Relaxed structures: Fm-3m Rb2Se(111) on P63/mmc Sc2O2S(0001)

3 cells of Rb2Se(111) on 7 of Sc2O2S(0001), with [1-21] along [5-4-10]; the film is strained by −4.7% and −4.7% in the plane and +4.7% along its normal. The learned potential PET-MAD placed the film on the substrate, for up to three pairs of terminations. DFT then relaxed up to 6 Å on each side of the interface, with the rest of the substrate held and the rest of the film rigid, and the same atoms of each slab alone.

The interface (42 O, 24 Rb, 21 S, 42 Sc and 12 Se atoms), relaxed in r2SCAN+rVV10:
141
Lattice="-1.7637 9.1644 0 -7.0548 -6.1096 0 0 0 50.4" pbc="T T F"
O -7.058 -4.072 6.572
O -5.294 -1.017 6.572
O -1.766 -1.017 6.572
O -7.057 2.038 6.572
O -3.53 2.038 6.572
O -5.294 5.092 6.572
O -1.766 5.092 6.572
Sc -7.059 -2.037 7.148
Sc -3.532 -2.037 7.148
Sc -5.295 1.018 7.148
Sc -1.768 1.018 7.148
Sc -7.059 4.072 7.148
Sc -3.532 4.073 7.148
Sc -1.768 7.127 7.148
S -5.295 -3.056 8.932
S -7.059 -0.001 8.932
S -3.531 -0.001 8.932
S -0.004 -0.001 8.932
S -5.295 3.054 8.932
S -1.768 3.054 8.932
S -3.531 6.108 8.932
Sc -7.058 -2.038 10.72
Sc -3.531 -2.038 10.72
Sc -5.294 1.017 10.72
Sc -1.767 1.016 10.72
Sc -7.058 4.071 10.72
Sc -3.531 4.071 10.72
Sc -1.767 7.126 10.72
O -7.059 -4.073 11.235
O -5.295 -1.019 11.235
O -1.768 -1.019 11.235
O -7.059 2.036 11.235
O -3.531 2.036 11.235
O -5.295 5.091 11.235
O -1.768 5.091 11.235
O -7.055 -2.036 12.866
O -3.527 -2.037 12.866
O -5.291 1.018 12.866
O -1.764 1.018 12.866
O -7.055 4.073 12.866
O -3.527 4.073 12.866
O -1.764 7.128 12.866
Sc -7.055 -4.073 13.389
Sc -5.291 -1.018 13.389
Sc -1.764 -1.018 13.389
Sc -7.055 2.037 13.389
Sc -3.527 2.037 13.389
Sc -5.291 5.091 13.389
Sc -1.764 5.091 13.389
S -5.291 -3.055 15.182
S -7.055 0 15.182
S -3.527 0 15.182
S 0 0 15.182
S -5.291 3.055 15.182
S -1.764 3.055 15.182
S -3.527 6.11 15.182
Sc -7.055 -4.073 16.975
Sc -5.291 -1.018 16.975
Sc -1.764 -1.018 16.975
Sc -7.055 2.037 16.975
Sc -3.527 2.037 16.975
Sc -5.291 5.091 16.975
Sc -1.764 5.091 16.975
O -7.055 -2.036 17.498
O -3.527 -2.037 17.498
O -5.291 1.018 17.498
O -1.764 1.018 17.498
O -7.055 4.073 17.498
O -3.527 4.073 17.498
O -1.764 7.128 17.498
O -7.055 -4.073 19.124
O -5.291 -1.017 19.126
O -1.764 -1.016 19.125
O -7.054 2.035 19.126
O -3.529 2.036 19.126
O -5.293 5.089 19.125
O -1.761 5.09 19.124
Sc -7.054 -2.039 19.647
Sc -3.53 -2.036 19.637
Sc -5.291 1.018 19.644
Sc -1.762 1.02 19.646
Sc -7.057 4.074 19.646
Sc -3.526 4.07 19.637
Sc -1.762 7.13 19.637
S -7.051 -6.103 21.439
S -5.299 -3.055 21.439
S -7.045 -0.005 21.445
S -3.527 0.011 21.444
S -5.3 3.05 21.444
S -1.759 3.049 21.439
S -3.527 6.109 21.407
Sc -3.509 -2.031 23.173
Sc -3.542 4.085 23.176
Sc -1.768 7.109 23.176
Sc -7.066 -2.035 23.256
Sc -5.29 1.018 23.254
Sc -1.759 1.006 23.255
Sc -7.047 4.082 23.254
O -7.054 -4.073 23.814
O -5.273 -1.028 23.811
O -1.739 -1.04 23.764
O -7.071 2.026 23.811
O -3.527 2.056 23.811
O -5.286 5.123 23.763
O -1.794 5.08 23.765
Rb -4.68 -2.046 26.688
Rb -8.216 2.043 26.692
Rb -2.907 3.058 26.689
Se -7.602 -1.02 27.932
Se -2.336 0.015 27.936
Se -5.865 4.059 27.934
Rb -7.031 -4.073 29.242
Rb -5.269 1.018 29.244
Rb -3.504 6.109 29.229
Rb -7.62 -1.013 31.476
Rb -2.329 0.005 31.476
Rb -5.856 4.079 31.476
Se -7.033 -4.069 32.755
Se -5.269 1.023 32.755
Se -3.505 6.114 32.755
Rb -4.682 -2.031 34.035
Rb -8.209 2.042 34.035
Rb -2.918 3.061 34.035
Rb -7.032 -4.067 36.308
Rb -5.268 1.024 36.308
Rb -3.504 6.115 36.308
Se -4.681 -2.032 37.587
Se -8.209 2.041 37.587
Se -2.918 3.059 37.587
Rb -7.621 -1.012 38.867
Rb -2.33 0.006 38.867
Rb -5.857 4.079 38.867
Rb -4.686 -2.033 41.108
Rb -8.213 2.04 41.108
Rb -2.922 3.058 41.108
Se -7.633 -1.015 42.436
Se -2.342 0.003 42.436
Se -5.87 4.076 42.436
Rb -7.043 -4.07 43.793
Rb -5.279 1.021 43.793
Rb -3.516 6.112 43.793

The strained slab of Fm-3m Rb2Se(111) alone (24 Rb and 12 Se atoms), relaxed in r2SCAN+rVV10:
36
Lattice="-1.7637 9.1644 0 -7.0548 -6.1096 0 0 0 30.24" pbc="T T F"
Rb -4.682 -2.023 6.562
Rb -8.21 2.05 6.562
Rb -2.918 3.068 6.564
Se -7.621 -1.005 7.862
Se -2.33 0.013 7.863
Se -5.858 4.087 7.862
Rb -7.033 -4.061 9.189
Rb -5.27 1.031 9.188
Rb -3.506 6.122 9.189
Rb -7.621 -1.002 11.421
Rb -2.33 0.016 11.421
Rb -5.857 4.089 11.421
Se -7.034 -4.058 12.7
Se -5.27 1.033 12.7
Se -3.507 6.125 12.7
Rb -4.683 -2.02 13.98
Rb -8.21 2.053 13.98
Rb -2.919 3.071 13.98
Rb -7.033 -4.057 16.253
Rb -5.269 1.034 16.253
Rb -3.506 6.125 16.253
Se -4.683 -2.022 17.532
Se -8.21 2.051 17.532
Se -2.919 3.07 17.532
Rb -7.622 -1.002 18.812
Rb -2.331 0.016 18.812
Rb -5.859 4.089 18.812
Rb -4.687 -2.023 21.053
Rb -8.214 2.05 21.053
Rb -2.923 3.069 21.053
Se -7.635 -1.004 22.381
Se -2.344 0.014 22.381
Se -5.871 4.087 22.381
Rb -7.044 -4.06 23.737
Rb -5.281 1.032 23.737
Rb -3.517 6.123 23.737
